Relaxed structures from a DFT study of interstitial H near the interface of Al2O3 on 4H-SiC(0001)

They can include metastable forms and reference structures, such as a clean host or a free molecule. Learned potentials proposed many of the starting structures, and made any amorphous part.

A periodic cell (Al100C150H9O162Si150, net moment 1 μB), relaxed in HSE06:
571
Lattice="10.6706 11.0892 0 -11.5242 11.0892 0 0.2194 0.2714 24.2736" pbc="T T T"
C -3.358 11.878 0.127
C 7.739 11.877 0.127
C -0.782 3.074 0.226
C -3.794 3.738 0.217
C -4.623 6.648 0.229
C 0.426 8.2 0.21
C -5.522 9.619 0.187
C 5.576 9.619 0.186
C -1.209 14.163 0.227
C -4.221 14.827 0.218
C -7.252 15.519 0.182
C 3.845 15.519 0.183
C -5.049 17.736 0.23
C -0.001 19.289 0.21
C 0.045 0.082 0.291
C -7.678 7.509 0.281
C 3.42 7.509 0.281
C -2.43 8.904 0.256
C -8.52 10.471 0.275
C 2.578 10.471 0.274
C -0.381 11.171 0.291
C -6.36 12.599 0.323
C 4.737 12.598 0.322
C -2.857 19.993 0.256
C 2.204 2.328 0.373
C 1.281 5.228 0.369
C -1.647 5.97 0.43
C 1.778 13.417 0.374
C 0.854 16.317 0.369
C -2.074 17.059 0.432
Si -2.501 2.512 0.796
Si -6.369 6.183 0.773
Si 4.729 6.183 0.773
Si -4.214 8.393 0.796
Si 6.884 8.392 0.797
Si -5.05 11.346 0.81
Si 6.048 11.346 0.81
Si -2.928 13.601 0.797
Si 5.171 14.351 0.85
Si 0.449 1.831 0.885
Si -3.376 5.44 0.907
Si 1.694 7.007 0.87
Si -7.187 9.202 0.908
Si 3.911 9.202 0.907
Si -10.234 9.891 0.887
Si 0.864 9.891 0.886
Si -2.107 10.672 0.859
Si 8.99 10.672 0.859
Si 0.022 12.921 0.886
Si -5.927 14.351 0.851
Si -3.803 16.53 0.909
Si 1.266 18.096 0.87
Si 2.626 4.047 1.004
Si -1.194 7.692 0.991
Si -8.044 12.153 0.989
Si 3.053 12.153 0.989
Si 2.199 15.136 1.005
Si -1.62 18.781 0.992
Si -0.401 4.732 1.057
Si -0.827 15.821 1.058
C -2.506 2.514 2.726
C -6.37 6.219 2.709
C 4.728 6.219 2.709
C -4.2 8.432 2.715
C 6.899 8.432 2.716
C -5.063 11.379 2.728
C 6.034 11.379 2.728
C -2.932 13.604 2.728
C 0.483 1.796 2.779
C 2.61 4.019 2.849
C -3.374 5.464 2.79
C 1.743 6.961 2.776
C -1.224 7.7 2.844
C -7.216 9.199 2.781
C 3.883 9.199 2.78
C -10.191 9.918 2.778
C 0.907 9.919 2.776
C -2.083 10.661 2.756
C 9.015 10.661 2.757
C -8.06 12.141 2.832
C 3.038 12.141 2.831
C 0.057 12.886 2.78
C -5.929 14.352 2.755
C 5.168 14.352 2.754
C -3.8 16.553 2.793
C 1.315 18.05 2.776
C -1.651 18.789 2.846
C -0.387 4.734 2.887
C 2.183 15.108 2.85
C -0.814 15.824 2.888
Si -1.236 1.296 3.394
Si -2.11 4.227 3.432
Si -5.087 4.99 3.389
Si 3.04 5.753 3.416
Si -2.946 7.197 3.406
Si -5.92 7.942 3.359
Si 5.178 7.942 3.36
Si -8.918 8.685 3.412
Si 2.18 8.686 3.411
Si -0.805 9.436 3.417
Si -3.788 10.156 3.378
Si 7.309 10.155 3.379
Si -6.761 10.904 3.416
Si 4.337 10.904 3.415
Si -9.776 11.64 3.42
Si 1.322 11.64 3.42
Si -1.662 12.386 3.395
Si -4.639 13.111 3.367
Si 6.458 13.11 3.366
Si -7.619 13.872 3.437
Si 3.479 13.872 3.436
Si -2.535 15.317 3.434
Si -5.514 16.079 3.39
Si 2.612 16.843 3.417
Si -3.371 18.287 3.409
Si -1.232 20.524 3.419
Si 0.904 3.503 3.461
Si 0.054 6.472 3.461
Si 0.476 14.593 3.462
Si -0.373 17.561 3.462
C -1.232 1.297 5.294
C 0.909 3.503 5.333
C -2.098 4.239 5.315
C 3.041 5.737 5.306
C 0.053 6.468 5.335
C -2.946 7.205 5.295
C -5.926 7.944 5.269
C 5.172 7.944 5.27
C -8.914 8.682 5.304
C 2.185 8.685 5.301
C -0.803 9.437 5.302
C -3.792 10.158 5.278
C 7.306 10.157 5.278
C -6.775 10.902 5.301
C 4.323 10.902 5.301
C -9.769 11.639 5.307
C 1.328 11.64 5.307
C -1.659 12.386 5.294
C -4.647 13.115 5.275
C 6.451 13.114 5.274
C -7.627 13.863 5.319
C 3.471 13.863 5.318
C 0.481 14.594 5.336
C -2.522 15.329 5.319
C -5.508 16.081 5.288
C 5.588 16.081 5.287
C 2.613 16.827 5.309
C -0.374 17.556 5.337
C -3.371 18.295 5.3
C -1.23 20.524 5.306
Si 0.476 1.778 5.937
Si 2.616 4.009 5.94
Si -0.383 4.734 5.936
Si -3.374 5.482 5.922
Si -6.351 6.227 5.923
Si 4.747 6.227 5.924
Si 1.764 6.962 5.938
Si -1.238 7.709 5.919
Si -4.224 8.438 5.916
Si 6.874 8.438 5.917
Si -7.203 9.175 5.92
Si 3.895 9.175 5.921
Si 0.905 9.913 5.932
Si -2.089 10.661 5.918
Si 9.008 10.661 5.918
Si -5.068 11.39 5.913
Si 6.029 11.39 5.913
Si -8.059 12.134 5.926
Si 3.038 12.133 5.925
Si 0.049 12.868 5.937
Si -2.949 13.607 5.926
Si 8.148 13.607 5.926
Si -5.915 14.356 5.919
Si 5.182 14.356 5.918
Si 2.19 15.098 5.938
Si -0.809 15.827 5.944
Si -3.8 16.571 5.923
Si 1.333 18.05 5.945
Si -1.662 18.796 5.927
Si 0.479 21.003 5.931
C 0.482 1.774 7.82
C 2.613 4.008 7.825
C -0.387 4.718 7.81
C -3.364 5.489 7.803
C 4.751 6.226 7.813
C 1.777 6.958 7.813
C -1.248 7.722 7.788
C -4.23 8.44 7.803
C 6.871 8.439 7.805
C -7.21 9.177 7.815
C 3.892 9.18 7.816
C 0.909 9.905 7.815
C -2.092 10.665 7.803
C 9.006 10.661 7.803
C -5.079 11.388 7.798
C 6.02 11.387 7.798
C -8.06 12.136 7.808
C 3.038 12.135 7.807
C 0.054 12.867 7.819
C -2.953 13.61 7.814
C 8.142 13.607 7.814
C -5.912 14.361 7.806
C 5.186 14.36 7.805
C 2.19 15.094 7.822
C -0.806 15.826 7.825
C -3.788 16.578 7.804
C 4.32 17.316 7.811
C 1.332 18.04 7.827
C -1.66 18.798 7.803
C 0.483 20.994 7.814
Si -0.816 2.997 8.432
Si -1.65 5.992 8.435
Si -4.639 6.713 8.449
Si 0.47 8.167 8.447
Si -2.526 8.939 8.434
Si 8.577 8.934 8.436
Si 2.609 10.415 8.45
Si -0.374 11.133 8.432
Si -3.385 11.882 8.438
Si 7.712 11.88 8.438
Si -6.348 12.632 8.422
Si 4.75 12.632 8.421
Si -9.331 13.37 8.446
Si 1.766 13.367 8.445
Si -1.241 14.093 8.434
Si -7.198 15.588 8.438
Si 3.902 15.588 8.437
Si -2.085 17.078 8.442
Si 0.047 19.268 8.449
Si -0.801 22.221 8.433
Si 1.316 5.239 8.461
Si 3.47 7.455 8.451
Si -5.504 9.666 8.455
Si 5.597 9.666 8.457
Si -8.488 10.416 8.45
Si -4.211 14.87 8.454
Si 6.887 14.871 8.453
Si 0.903 16.315 8.459
Si -5.063 17.801 8.452
Si 3.037 18.542 8.452
H 0.013 6.468 9.267
C -0.827 2.986 10.313
C -1.644 6.006 10.323
C -4.635 6.711 10.333
C -2.529 8.945 10.313
C 8.572 8.942 10.312
C -0.37 11.122 10.315
C -3.408 11.876 10.333
C 7.691 11.875 10.334
C -6.347 12.645 10.293
C 4.751 12.646 10.293
C -1.254 14.079 10.313
C -7.192 15.581 10.333
C 3.903 15.581 10.331
C -2.067 17.095 10.312
C -5.057 17.797 10.336
C 3.027 18.537 10.348
C 0.056 19.255 10.342
C -0.796 22.207 10.315
C 1.332 5.203 10.382
C 3.458 7.449 10.351
C 0.484 8.175 10.357
C -5.515 9.659 10.359
C 5.586 9.659 10.363
C -8.489 10.429 10.355
C 2.611 10.431 10.355
C -9.325 13.372 10.357
C 1.772 13.374 10.355
C -4.199 14.892 10.369
C 6.897 14.892 10.37
C 0.901 16.297 10.364
Si 0.475 1.762 10.896
Si 4.766 6.224 10.94
Si -2.101 10.662 10.903
Si 8.998 10.659 10.902
Si 0.047 12.857 10.896
Si -2.969 13.596 10.896
Si 8.128 13.595 10.896
Si -5.897 14.359 10.916
Si 5.197 14.36 10.915
Si 2.201 15.097 10.943
Si -0.838 15.818 10.937
Si 4.335 17.314 10.937
Si 0.48 20.972 10.949
Si 2.635 4.001 10.95
Si -0.413 4.717 10.951
Si -3.326 5.549 11.036
Si 1.76 6.926 10.977
Si -1.248 7.737 10.97
Si -4.228 8.428 10.992
Si 6.875 8.425 10.993
Si -7.222 9.169 10.952
Si 3.878 9.172 10.955
Si 0.91 9.897 10.955
Si -5.123 11.386 10.975
Si 5.977 11.388 10.976
Si -8.033 12.159 10.957
Si 3.065 12.162 10.955
Si -3.737 16.638 11.031
Si 1.325 18.013 10.964
Si -1.668 18.816 10.955
H 0.498 1.716 12.371
H 4.736 6.197 12.431
H 0.071 12.81 12.371
H 4.308 17.288 12.428
O -0.538 4.652 12.531
O -2.022 10.741 12.537
O 9.076 10.736 12.535
O -0.952 15.752 12.519
O 2.794 4.02 12.631
O 1.84 6.882 12.637
O -1.358 7.911 12.62
O -4.193 8.298 12.59
O 6.913 8.291 12.59
O -7.346 9.259 12.604
O 3.756 9.268 12.606
O 0.891 9.695 12.598
O -5.351 11.433 12.604
O 5.751 11.446 12.607
O -7.885 12.253 12.635
O 3.21 12.255 12.632
O -3.086 13.532 12.558
O 8.013 13.533 12.56
O -5.902 14.286 12.589
O 5.193 14.286 12.588
O 2.362 15.112 12.624
O 1.41 17.966 12.626
O -1.777 18.992 12.608
O 0.461 20.771 12.593
O -3.117 5.733 12.658
O -3.525 16.808 12.659
Al -6.853 10.83 13.469
Al 4.245 10.839 13.472
Al 3.608 14.005 13.547
Al -3.411 18.52 13.549
Al -2.997 7.436 13.552
Al -7.484 14.007 13.551
Al -1.731 4.071 13.675
Al 2.013 8.497 13.675
Al -0.947 9.445 13.691
Al -1.964 12.138 13.746
Al 9.139 12.121 13.75
Al 6.481 13.445 13.744
Al -2.158 15.189 13.662
Al 1.587 19.577 13.667
Al -1.357 20.521 13.682
Al -4.613 13.458 13.751
Al 2.56 5.42 13.938
Al 2.127 16.507 13.93
O -0.763 2.598 14.14
O -1.195 13.705 14.135
O -0.634 11.121 14.416
O 10.474 11.108 14.41
O -3.355 3.768 14.583
O -2.411 8.914 14.616
O -8.378 10.135 14.595
O 2.719 10.137 14.598
O -3.569 12.122 14.6
O 7.532 12.114 14.6
O 4.715 13.046 14.631
O -6.375 13.056 14.637
O -3.778 14.867 14.583
O -2.822 19.993 14.612
O 3.94 4.398 14.731
O 2.877 7.085 14.728
O 3.51 15.483 14.727
O 2.448 18.169 14.722
O 0.474 8.793 14.775
O 0.054 19.868 14.773
Al -10.012 11.031 14.876
Al 1.077 11.03 14.875
O -9.505 12.744 14.895
O 1.587 12.743 14.89
O 1.271 4.54 14.958
O 0.843 15.629 14.956
Al 0.71 2.788 15.065
O -1.323 5.196 15.061
O -5.956 10.483 15.139
O 5.142 10.481 15.14
Al 0.278 13.878 15.06
O -1.749 16.307 15.053
O -3.455 6.818 15.238
O -3.888 17.91 15.236
Al -3.133 5.135 15.72
Al -3.558 16.23 15.72
Al -4.414 11.188 15.779
Al 6.683 11.186 15.78
Al 0.147 5.479 15.98
Al -0.279 16.571 15.978
Al -7.282 9.621 16.064
Al 3.815 9.619 16.066
Al -2.948 8.386 16.221
Al -6.784 12.465 16.239
Al 4.313 12.463 16.238
Al -3.371 19.473 16.217
Al -7.083 15.479 16.419
Al 4.014 15.477 16.414
Al 2.835 7.164 16.485
Al 2.411 18.252 16.48
O -0.139 2.392 16.645
O 0.967 6.893 16.611
Al 0.371 8.622 16.602
O -10.52 10.668 16.626
O 0.577 10.672 16.628
O -0.57 13.48 16.64
O 0.546 17.979 16.616
Al -0.053 19.707 16.6
O -6.572 8.011 16.822
O 4.523 8.012 16.827
O -8.792 8.882 16.846
O 2.304 8.883 16.848
O -5.298 15.464 16.762
O 5.8 15.463 16.757
O -3.736 10.018 16.896
O 7.365 10.015 16.894
O -5.126 12.474 16.894
O 5.972 12.474 16.891
O -7.632 11.124 17.025
O 3.467 11.123 17.027
O -7.478 13.859 17.134
O 3.621 13.859 17.132
O -1.394 8.463 17.153
O -1.818 19.548 17.152
O -2.213 5.069 17.322
O 3.249 5.535 17.265
O -2.637 16.157 17.318
O 2.824 16.623 17.262
Al 0.232 0.942 17.566
O 0.348 4.706 17.638
Al -0.195 12.034 17.568
O -0.078 15.793 17.636
O -3.81 7.452 17.712
Al -4.677 14.037 17.697
Al 6.42 14.037 17.695
O -4.235 18.539 17.711
Al -1.06 3.571 17.756
Al -1.486 14.659 17.755
Al -9.18 10.438 17.858
Al 1.917 10.44 17.858
O -2.996 13.719 18.094
O 8.102 13.718 18.09
Al -5.472 7.785 18.201
Al 5.627 7.785 18.202
Al 1.881 5.163 18.418
Al -2.462 6.48 18.361
O -9.683 12.181 18.384
O 1.415 12.183 18.384
Al 1.454 16.255 18.413
Al -2.888 17.567 18.36
O -1.443 11.228 18.545
O 9.653 11.229 18.543
O 0.579 9.063 18.629
Al -8.249 13.194 18.576
Al 2.85 13.197 18.574
O 0.153 20.151 18.629
Al -3.973 10.314 18.683
Al 7.128 10.313 18.681
O -5.552 9.483 18.891
O 5.548 9.484 18.89
Al -1.201 9.071 18.978
Al -1.626 20.154 18.977
O -0.47 2.623 19.243
O 2.373 3.549 19.204
O -0.893 13.707 19.239
O 1.948 14.64 19.202
O -8.397 9.986 19.347
O 2.7 9.987 19.348
O -1.284 7.241 19.422
Al -2.377 12.55 19.402
Al 8.721 12.551 19.401
O -5.364 14.551 19.363
O 5.734 14.551 19.362
O -1.709 18.326 19.422
O -5.74 6.462 19.515
O 5.359 6.462 19.516
O 6.944 11.901 19.548
O -6.927 12.274 19.485
O 4.172 12.275 19.483
O -2.907 9.307 19.616
O 8.193 9.305 19.615
O -4.155 11.901 19.55
O 1.695 6.429 19.684
Al -6.79 10.465 19.677
Al 4.308 10.466 19.676
O 1.269 17.518 19.684
O -2.97 5.517 19.768
Al 1.779 8.419 19.842
O -3.395 16.603 19.767
Al 1.353 19.508 19.843
Al -4.626 5.119 19.947
Al -5.052 16.207 19.948
Al 1.008 2.837 20.121
Al 0.584 13.926 20.119
Al -5.61 13.141 20.458
Al 5.487 13.142 20.457
O -7.725 8.122 20.621
O 3.373 8.122 20.62
Al -1.672 6.294 20.926
Al -2.098 17.381 20.927
O -0.892 9.699 20.967
O -1.318 20.785 20.968
Al -6.671 6.887 21.062
Al 4.426 6.887 21.062
O -10.011 12.457 21.054
O 1.087 12.458 21.054
O 0.679 4.179 21.2
O -1.913 12.246 21.205
O 9.185 12.244 21.205
O 0.252 15.266 21.199
Al 1.504 5.81 21.43
Al -2.584 9.19 21.415
Al 8.514 9.188 21.415
O -6.591 10.32 21.442
O 4.507 10.32 21.44
Al 1.077 16.898 21.429
O 1.367 9.09 21.527
Al -0.375 11.353 21.501
Al 10.722 11.351 21.501
O 0.94 20.179 21.527
O 3.422 5.469 21.61
O -7.107 13.643 21.613
O 3.99 13.643 21.613
O 2.995 16.558 21.61
O -0.077 6.844 21.734
O -2.819 7.402 21.717
O -0.503 17.932 21.734
O -3.246 18.489 21.715
O -4.653 5.147 21.784
O -4.323 13.429 21.793
O 6.775 13.429 21.792
O -5.079 16.236 21.785
O -5.373 7.873 21.859
O 5.725 7.872 21.859
O -1.853 4.697 22.018
Al -8.073 9.327 22.05
Al 3.025 9.327 22.049
O -3.837 10.358 21.974
O 7.261 10.357 21.972
O -2.279 15.785 22.019
Al -8.543 12.531 22.137
Al 2.555 12.532 22.137
Al -3.272 12.03 22.384
Al 7.826 12.03 22.384
Al -3.442 3.958 22.524
Al -0.013 8.527 22.531
Al -5.352 9.591 22.496
Al 5.746 9.591 22.495
Al -3.869 15.046 22.525
Al -0.44 19.617 22.531
Al -4.214 6.784 22.575
Al -7.584 15.152 22.626
Al 3.513 15.153 22.626
Al -4.64 17.873 22.575
Al -0.261 4.219 22.742
Al -0.686 15.306 22.742
O -8.34 10.962 23.049
O 2.758 10.962 23.048
O -7.565 8.059 23.145
O 3.532 8.058 23.144
O -1.743 9.144 23.132
O -2.171 20.231 23.133
O 2.608 2.815 23.193
O 1.223 5.265 23.23
O -11.143 11.432 23.152
O -0.045 11.437 23.152
O 2.182 13.904 23.194
O 0.797 16.352 23.23
H -6.166 12.866 23.503
H 4.93 12.864 23.503
H -1.375 6.288 23.616
H -1.803 17.378 23.617
